Relaxed structures: amorphous Si6Ge5Se79Te10

A learned potential made each cell by melting and quenching, and DFT then relaxed it at 0 K.

A cell of the glass, with its volume free (5 Ge, 79 Se, 6 Si and 10 Te atoms), relaxed in r2SCAN+rVV10:
100
Lattice="14.6988 0 0 0 14.6988 0 0 0 14.6988" pbc="T T T"
Se 7.369 11.972 0.289
Se 10.18 14.642 0.449
Se 1.181 5.883 0.487
Se 10.665 10.46 0.507
Se 9.758 4.149 0.634
Se 4.622 7.528 0.567
Se 7.94 5.599 0.727
Se 1.834 0.688 1.184
Se 0.676 11.685 1.677
Te 14.557 13.999 2.094
Se 10.906 7.267 2.302
Se 7.384 8.98 2.264
Se 9.332 13.583 2.385
Se 6.686 5.022 2.603
Se 10.963 4.966 2.551
Se 5.025 13.112 2.552
Se 2.501 7.769 3.143
Se 1.08 3.739 3.553
Ge 8.928 7.781 3.636
Se 4.639 2.076 3.743
Se 8.381 2.336 3.66
Se 14.318 5.564 3.818
Se 12.648 10.616 3.856
Se 6.054 9.902 3.983
Se 6.69 12.161 3.965
Te 3.628 14.47 4.177
Te 9.928 0.443 4.31
Te 4.662 6.908 4.352
Se 10.431 10.91 4.423
Se 7.926 5.821 4.563
Se 0.809 7.458 4.683
Te 1.564 11.338 4.835
Se 13.579 1.564 4.908
Se 6.515 2.437 5.104
Se 1.084 2.398 5.454
Se 9.492 9.032 5.57
Se 13.857 11.684 5.689
Te 11.759 5.481 5.947
Se 12.691 7.789 6.431
Se 12.844 0.292 6.662
Se 4.03 7.521 6.71
Se 6.254 13.812 6.74
Se 2.861 11.046 7.012
Se 3.52 5.202 7.167
Se 9.604 6.16 7.24
Te 7.803 11.96 7.474
Se 8.854 3.937 7.727
Se 6.582 4.618 7.656
Se 14.542 4.903 7.755
Se 11.57 1.91 7.914
Se 10.07 13.137 8.009
Se 11.081 11.036 8.097
Te 2.699 13.35 8.079
Si 13.767 6.996 8.271
Se 6.756 7.812 8.801
Se 0.549 8.642 8.758
Ge 5.987 0.157 8.88
Se 4.293 1.84 8.856
Se 1.968 5.07 8.869
Se 0.458 12.559 9.122
Se 8.088 1.22 9.24
Se 6.084 9.952 9.534
Ge 5.743 3.576 9.643
Se 0.171 1.755 9.791
Si 12.584 1.643 9.942
Se 12.485 6.957 10.175
Se 10.852 10.278 10.304
Se 8.419 7.102 10.372
Se 5.456 13.121 10.45
Te 3.856 8.92 10.526
Si 13.993 8.567 10.678
Ge 14.646 14.262 10.693
Se 12.272 14.268 10.855
Se 7.438 2.655 11.016
Se 4.511 5.064 11.022
Se 11.552 3.329 11.12
Se 12.974 10.556 11.275
Se 7.604 12.915 11.369
Se 2.706 10.867 11.453
Se 0.463 4.541 11.666
Se 7.315 7.123 12.406
Se 0.691 8.208 12.481
Si 13.235 3.769 12.602
Se 6.169 5.046 12.704
Se 1.128 13.916 12.705
Se 2.661 2.684 12.915
Si 0.057 6.163 13.231
Ge 7.099 13.837 13.521
Se 12.582 5.662 13.748
Se 8.899 10.651 13.744
Si 1.059 1.256 13.797
Se 4.773 14.203 13.843
Se 5.1 9.394 13.875
Se 3.409 10.917 13.897
Se 13.573 1.976 13.991
Se 8.314 1.071 14.272
Se 3.382 5.777 14.285
Se 14.148 10.906 14.403
Te 4.597 1.968 14.455
Se 12.222 12.157 14.498

A cell of the glass, with its volume free (5 Ge, 79 Se, 6 Si and 10 Te atoms), relaxed in r2SCAN+rVV10:
100
Lattice="14.6931 0 0 0 14.6931 0 0 0 14.6931" pbc="T T T"
Se 5.055 6.546 0.053
Se 11.184 12.993 0.073
Se 2.696 13.971 0.444
Se 7.052 2.47 0.616
Si 0.847 5.548 0.739
Se 4.977 14.224 0.711
Se 14.168 0.59 0.81
Se 13.234 5.487 0.86
Se 13.151 10.357 0.934
Se 8.679 6.406 1.126
Se 10.505 3.204 1.196
Se 1.902 3.606 1.263
Se 8.957 1.547 1.832
Se 5.241 1.682 1.79
Te 12.029 14.362 2.019
Se 1.458 7.227 2.187
Se 5.034 6.239 2.373
Se 2.089 12.727 2.363
Si 9.737 4.925 2.55
Si 7.274 6.252 2.899
Se 12.607 9.153 2.872
Ge 13.24 5.164 3.192
Se 7.189 9.755 3.248
Se 7.443 13.418 3.154
Se 4.901 9.797 3.653
Te 0.746 14.4 3.746
Se 8.036 4.359 3.946
Se 13.607 2.941 3.984
Se 0.662 5.964 4
Se 11.197 5.987 4.012
Se 9.518 13.8 4.227
Se 11.443 2.2 4.546
Se 7.725 7.815 4.481
Se 13.671 10.456 4.5
Se 2.462 1.347 4.618
Se 6.126 1.76 4.914
Se 1.203 9.632 4.878
Te 5.739 13.917 5.037
Se 10.081 11.736 5.164
Se 4.535 4.257 5.551
Se 3.976 6.615 5.672
Se 4.741 10.671 5.832
Te 1.85 12.873 6.409
Se 10.345 8.704 6.514
Se 3.258 0.368 6.677
Si 11.928 2.13 6.794
Se 12.526 8.375 6.969
Se 1.394 8.801 7.028
Se 13.991 1.178 7.076
Se 8.64 11.927 7.075
Se 6.923 2.177 7.202
Se 0.766 6.456 7.219
Se 6.109 9.37 7.274
Se 12.928 12.017 7.424
Si 5.72 4.108 7.533
Si 5.192 7.27 7.505
Se 11.84 4.269 7.6
Se 7.083 5.95 7.599
Se 10.513 0.619 7.778
Ge 12.621 14.293 8.216
Se 2.91 11.594 8.369
Te 9.773 10.57 8.878
Se 12.303 7.534 9.173
Se 4.004 7.048 9.408
Se 13.788 11.045 9.372
Te 4.221 4.244 9.637
Te 0.086 6.894 9.567
Se 12.001 3.721 9.885
Ge 1.151 12.176 9.856
Se 4.297 14.34 9.9
Se 7.627 1.841 10.031
Se 6.692 11.598 10.143
Se 0.836 14.526 10.09
Se 10.438 12.521 10.517
Se 13.22 14.365 10.507
Te 14.516 3.274 10.653
Se 9.197 6.579 10.848
Te 5.131 1.773 11.019
Se 2.602 9.275 11.16
Se 4.857 12.472 11.312
Se 6.231 8.217 11.659
Ge 8.39 12.194 11.699
Se 7.603 5.152 11.769
Se 8.516 2.988 11.882
Se 1.489 11.192 11.997
Se 2.29 2.162 12.274
Se 12.671 6.602 12.311
Se 13.543 8.822 12.33
Se 4.516 9.625 12.571
Se 9.278 10.213 12.709
Se 13.311 3.185 12.863
Se 10.43 6.845 12.875
Se 7.78 13.964 13.145
Te 10.233 0.085 13.184
Se 13.349 0.824 13.339
Se 1.49 5.962 13.298
Se 7.49 8.949 13.543
Ge 2.705 3.918 13.707
Se 5.044 4.459 13.68
Se 14.648 9.036 14.372

A cell of the glass, with its volume free (5 Ge, 79 Se, 6 Si and 10 Te atoms), relaxed in r2SCAN+rVV10:
100
Lattice="14.577 0 0 0 14.577 0 0 0 14.577" pbc="T T T"
Se 5.172 2.547 0.239
Se 11.064 5.845 0.225
Ge 10.334 3.564 0.338
Se 7.213 5.879 0.425
Se 7.712 13.049 0.52
Se 0.027 5.491 0.613
Se 12.221 2.159 0.707
Si 9.166 7.014 0.739
Se 4.065 13.139 0.711
Se 1.593 10.599 1.047
Se 4.139 4.499 1.172
Se 10.407 10.771 1.206
Se 2.2 1.571 1.556
Se 8.511 2.776 1.647
Ge 13.562 3.743 1.847
Te 11.868 12.712 1.974
Si 5.984 13.343 1.96
Se 4.852 7.707 2.078
Se 13.098 8.075 2.38
Te 2.287 13.728 2.553
Se 9.159 7.714 2.921
Se 1.435 9.012 2.913
Ge 11.054 9.17 2.858
Se 0.758 2.657 3.05
Se 5.716 0.674 3.226
Se 5.379 4.745 3.173
Se 6.438 11.483 3.256
Se 9.435 1.492 3.374
Se 3.733 9.252 3.395
Se 12.384 4.389 3.782
Ge 13.422 6.508 4.224
Se 4.073 14.108 4.47
Se 1.09 6.538 4.724
Se 7.996 12.527 4.659
Se 12.918 0.094 4.814
Te 3.372 4.124 4.832
Se 11.051 10.565 4.798
Se 0.693 0.133 5.08
Se 8.234 2.475 5.133
Se 1.472 12.407 5.524
Se 6.785 6.635 5.88
Se 11.891 7.1 5.952
Se 6.697 13.725 6.223
Te 12.795 9.417 6.298
Se 5.231 3.22 6.411
Te 2.386 9.642 6.54
Se 1.548 3.014 6.703
Se 9.787 3.314 6.693
Se 10.1 14.109 6.849
Si 12.358 14.424 7.014
Se 4.89 6.976 7.177
Se 4.821 9.344 7.233
Se 8.528 6.969 7.415
Si 0.895 12.677 7.732
Ge 3.5 2.479 7.857
Si 9.512 1.457 8.028
Se 6.454 12.22 8.001
Se 13.202 12.528 8.006
Se 12.874 1.745 8.206
Se 1.233 6.847 8.157
Se 3.738 0.163 8.434
Te 14.27 4.81 8.414
Se 1.744 10.827 8.74
Se 10.058 11.047 8.807
Se 7.425 1.408 8.873
Se 1.436 14.555 8.918
Se 8.201 5.231 9.03
Se 11.991 5.804 9.052
Se 11.041 1.643 9.71
Se 10.329 8.887 9.72
Se 3.489 3.946 9.759
Se 12.631 9.165 10.067
Te 7.32 13.521 10.098
Se 2.421 7.244 10.185
Se 10.502 12.173 10.781
Se 7.315 10.812 10.903
Se 8.305 6.371 11.016
Se 1.276 8.92 11.315
Se 11.903 5.826 11.427
Te 4.964 10.278 11.515
Se 12.591 11.058 11.489
Se 6.069 7.17 11.616
Te 3.56 2.419 11.741
Se 0.466 4.114 11.66
Se 4.188 12.75 11.678
Se 12.776 3.728 11.981
Se 1.887 12.095 12.155
Se 0.826 14.201 12.28
Se 9.375 0.805 12.702
Se 5.835 3.19 12.681
Se 9.43 3.153 12.735
Se 0.128 7.865 13.152
Se 7.258 14.503 13.264
Si 6.757 7.74 13.718
Se 8.872 8.665 13.731
Se 1.451 4.108 13.923
Se 12.393 13.344 14.108
Te 14.143 10.105 14.171
Se 5.036 9.011 14.485
Se 14.569 14.334 14.45

A cell of the glass, with its volume free (5 Ge, 79 Se, 6 Si and 10 Te atoms), relaxed in r2SCAN+rVV10:
100
Lattice="14.6138 0 0 0 14.6138 0 0 0 14.6138" pbc="T T T"
Si 10.31 9.034 0.019
Se 4.206 1.75 0.332
Se 11.769 7.319 0.367
Se 3.696 3.99 0.61
Te 7.5 0.13 0.792
Te 0.569 11.526 0.857
Se 0.029 2.701 1.379
Te 3.615 9.414 1.366
Se 10.418 10.734 1.534
Se 14.002 9.471 1.773
Se 0.78 4.909 1.875
Ge 10.607 0.31 2.136
Te 5.013 7.314 2.527
Te 8.133 3.121 2.653
Se 6.693 10.859 2.829
Se 13.574 5.887 2.925
Se 8.666 13.778 2.898
Se 10.572 2.574 2.976
Se 12.723 14.209 2.963
Se 8.668 7.47 3.078
Ge 8.819 9.878 3.097
Te 1.631 14.153 3.164
Se 3.805 12.836 3.463
Se 3.356 2.848 3.563
Se 13.233 10.084 3.92
Se 10.785 7.116 4.053
Se 7.15 1.715 4.533
Te 5.536 9.231 4.46
Se 1.793 8.45 4.654
Se 1.897 1.416 4.807
Se 11.732 13.093 4.812
Se 0.716 10.514 4.906
Se 3.128 4.691 5.005
Se 14.033 5.546 5.235
Se 5.403 5.238 5.321
Se 9.453 10.511 5.293
Se 13.09 3.425 5.587
Se 3.417 12.283 5.763
Se 10.491 0.067 6.024
Ge 10.244 8.391 5.978
Ge 6.267 3.176 6.168
Se 11.003 3.731 6.642
Se 2.056 7.634 6.834
Se 5.316 12.851 6.957
Se 4.865 1.54 7.186
Se 4.367 7.8 7.238
Se 14.14 0.654 7.293
Se 8.636 7.229 7.276
Se 12.072 8.967 7.4
Se 6.434 10.785 7.353
Se 0.105 12.982 7.476
Si 11.893 0.522 7.775
Se 7.616 3.639 8.088
Se 11.347 2.577 8.674
Se 3.362 4.462 8.675
Se 4.934 9.567 8.697
Si 6.439 1.812 8.842
Se 7.671 14.464 8.83
Se 10.566 9.911 9.005
Se 11.407 13.461 9.214
Si 9.627 7.824 9.257
Se 13.301 6.816 9.44
Si 0.626 12.723 9.701
Se 0.048 3.46 9.764
Se 14.149 10.762 9.996
Se 2.279 2.921 10.131
Se 4.669 5.718 10.083
Se 2.87 12.579 10.119
Se 11.058 6.316 10.175
Se 7.855 7.373 10.625
Se 3.154 7.527 10.657
Se 5.67 2.333 10.898
Se 14.424 5.496 11.003
Se 0.047 14.522 10.969
Se 8.365 14.462 11.074
Se 12.309 14.319 11.253
Se 9.27 2.955 11.687
Se 0.801 9.721 11.723
Se 9.16 10.959 11.883
Te 11.802 3.338 12.096
Te 6.078 0.096 12.244
Ge 7.705 9.101 12.272
Se 5.475 9.99 12.344
Te 2.477 11.63 12.494
Si 4.235 8.057 12.611
Se 11.035 9.673 12.572
Se 4.04 4.708 12.962
Se 5.666 6.381 13.271
Se 8.235 3.54 13.587
Se 2.254 0.917 13.657
Se 0.78 2.673 13.726
Se 13.426 12.355 13.825
Se 2.476 8.159 14.064
Se 12.98 0.018 14.271
Se 6.513 12.558 14.324
Se 10.56 0.095 14.388
Se 10.048 5.568 14.548
Se 8.156 8.264 14.473
Se 11.621 3.834 14.556
Se 4.245 13.11 14.601

A cell of the glass, with its volume free (5 Ge, 79 Se, 6 Si and 10 Te atoms), relaxed in r2SCAN+rVV10:
100
Lattice="14.621 0 0 0 14.621 0 0 0 14.621" pbc="T T T"
Se 12.015 13.769 0.177
Si 5.533 0.359 0.286
Se 8.63 9.303 0.329
Se 12.166 7.382 0.497
Se 3.895 8.076 0.474
Se 3.28 4.609 0.583
Se 10.794 5.442 0.625
Si 1.753 8.836 0.755
Se 5.248 11.466 0.886
Se 13.124 2.164 0.962
Ge 10.415 12.215 1.032
Se 1.824 1.09 1.227
Se 14.07 4.267 1.382
Se 4.168 13.475 1.369
Ge 10.614 8.796 1.597
Se 6.108 2.06 1.733
Se 7.258 6.469 1.717
Ge 1.651 3.404 1.795
Se 1.408 10.843 1.845
Si 3.065 6.473 1.878
Se 0.921 7.253 2.194
Se 8.716 13.265 2.341
Si 9.387 5.936 2.392
Se 11.693 10.733 2.367
Se 13.932 13.583 3.473
Se 7.067 1.034 3.624
Se 8.863 4.114 3.634
Se 10.054 7.702 3.633
Te 7.609 11.378 3.641
Se 4.955 8.684 3.829
Se 4.088 6.412 3.933
Se 2.517 3.807 4.014
Se 11.613 1.65 4.292
Se 3.13 9.926 4.315
Te 1.024 0.547 4.61
Se 10.828 3.757 4.918
Se 0.023 10.49 5.068
Se 13.148 12.329 5.262
Se 10.294 0.049 5.406
Se 5.678 1.784 5.397
Se 0.639 4.254 5.359
Te 4.305 12.725 5.415
Se 6.639 6.296 6.076
Se 8.286 11.85 6.051
Se 2.078 13.618 6.316
Se 12.992 8.165 6.573
Se 10.068 10.38 6.572
Se 5.75 14.454 6.667
Te 9.12 6.494 6.848
Se 1.209 10.452 7.095
Se 1.448 2.998 7.225
Te 14.11 1.343 7.457
Se 1.869 6.801 7.533
Se 11.223 14.22 7.554
Si 0.299 8.444 7.76
Se 12.789 4.677 7.911
Se 9.048 8.782 7.969
Se 5.596 6.641 8.146
Se 11.88 6.825 8.272
Te 5.45 10.673 8.758
Se 4.417 2.473 9.22
Se 6.818 4.843 9.204
Se 10.144 0.786 9.25
Se 13.899 12.79 9.663
Si 1.663 6.842 9.801
Se 6.583 0.259 9.892
Se 2.341 1.786 10.041
Se 13.644 1.8 10.03
Se 14.619 8.406 10.023
Ge 13.671 4.168 10.076
Se 8.648 13.738 10.051
Te 2.934 13.834 10.074
Te 3.273 9.988 10.16
Se 11.294 10.168 10.188
Te 10.102 5.291 10.47
Se 5.447 3.996 10.843
Se 3.597 7.491 10.846
Se 7.158 10.976 10.777
Se 11.952 12.365 10.836
Se 1.232 4.869 10.859
Se 1.065 12.777 11.342
Se 12.253 4.918 11.831
Se 11.829 8.63 11.833
Te 9.209 7.364 12.069
Ge 6.705 0.953 12.196
Se 8.493 2.582 12.324
Se 6.094 9.753 12.43
Se 6.814 6.279 12.722
Se 10.729 0.098 13.103
Se 4.69 1.727 13.249
Se 0.881 8.895 13.261
Se 4.34 11.032 13.317
Se 13.76 1.595 13.397
Se 1.547 1.635 13.572
Se 13.933 10.637 13.619
Se 9.649 11.051 13.737
Se 7.115 13.822 13.74
Se 9.606 1.898 14.231
Se 0.863 12.156 14.537
Se 7.11 4.896 14.558

A cell of the glass, with its volume free (5 Ge, 79 Se, 6 Si and 10 Te atoms), relaxed in r2SCAN+rVV10:
100
Lattice="14.7469 0 0 0 14.7469 0 0 0 14.7469" pbc="T T T"
Se 4.6 4.737 0.719
Se 9.652 9.636 0.725
Se 3.576 9.956 0.777
Se 13.97 12.901 0.804
Se 7.098 14.444 0.848
Te 4.652 0.594 0.896
Se 1.719 2.109 0.855
Se 10.063 13.163 1.039
Si 2.379 4.3 1.102
Se 12.754 7.683 1.347
Se 11.757 9.789 1.742
Te 6.862 7.267 1.878
Te 10.392 0.697 2.116
Se 0.131 11.261 2.251
Se 7.945 9.518 2.351
Se 2.911 13.67 2.603
Se 9.175 5.224 2.709
Se 4.646 2.165 2.896
Se 1.535 5.262 2.999
Se 3.044 9.585 3.032
Se 13.02 4.569 3.089
Si 12.896 6.835 3.48
Se 12.299 0.046 3.678
Se 10.836 3.828 3.769
Te 0.765 12.99 4.072
Ge 3.14 0.753 4.162
Se 6.537 13.002 4.194
Se 5.045 9.496 4.279
Se 1.074 1.743 4.565
Se 8.103 6.134 4.588
Se 14.722 7.756 4.556
Se 2.74 4.439 4.844
Se 11.151 7.521 4.788
Se 7.954 2.53 5.135
Se 6.555 4.387 5.165
Se 3.898 6.527 5.233
Se 5.012 11.581 5.345
Se 12.667 11.087 5.488
Ge 12.944 8.724 5.764
Se 9.94 12.651 5.847
Se 11.284 14.594 5.788
Se 1.528 11.403 5.921
Se 7.81 13.671 6.031
Se 4.258 0.132 6.147
Se 8.715 9.65 6.619
Se 12.292 4.094 6.853
Te 0.157 0.685 7.085
Se 14.212 11.692 7.123
Se 8.837 2.398 7.337
Se 6.616 8.611 7.257
Se 10.06 4.345 7.622
Ge 2.634 0.741 7.794
Te 3.853 6.571 7.798
Se 13.226 8.367 8.076
Se 0.78 8.577 8.239
Se 7.318 6.657 8.269
Se 1.443 6.284 8.413
Se 10.035 9.02 8.368
Se 3.206 2.926 8.565
Se 13.553 3.536 8.73
Se 10.67 14.622 9.065
Se 7.514 11.843 9.273
Se 5.455 0.035 9.495
Se 3.177 14.058 9.638
Se 14.534 14.242 9.598
Se 6.568 3.671 9.842
Se 12.944 5.644 9.774
Te 12.07 12.517 9.77
Si 4.835 2.182 9.979
Te 9.803 10.824 10.297
Se 7.197 7.179 10.598
Se 12.325 9.515 10.785
Te 8.974 14.574 10.961
Se 6.18 11.161 11.104
Se 13.752 0.941 11.283
Se 10.463 3.472 11.376
Se 9.338 7.103 11.528
Se 1.07 2.148 11.594
Se 4.191 5.985 11.745
Si 5.677 4.219 11.867
Se 13.58 5.538 11.994
Se 4.345 2.378 12.221
Te 0.734 11.745 12.224
Si 9.25 5.04 12.55
Se 10.546 0.605 12.823
Si 11.971 4.176 12.949
Se 12.248 9.804 13.119
Se 7.198 11.718 13.097
Se 6.814 14.101 13.296
Se 7.312 4.247 13.474
Se 14.596 9.768 13.462
Ge 0.506 2.989 13.731
Se 11.262 13.31 13.715
Ge 4.413 6.678 14.01
Se 6.393 7.917 14.138
Se 0.938 13.524 14.146
Se 12.965 2.535 14.209
Se 1.06 5.27 14.241
Se 10.592 5.338 14.369
Se 2.553 8.104 14.532
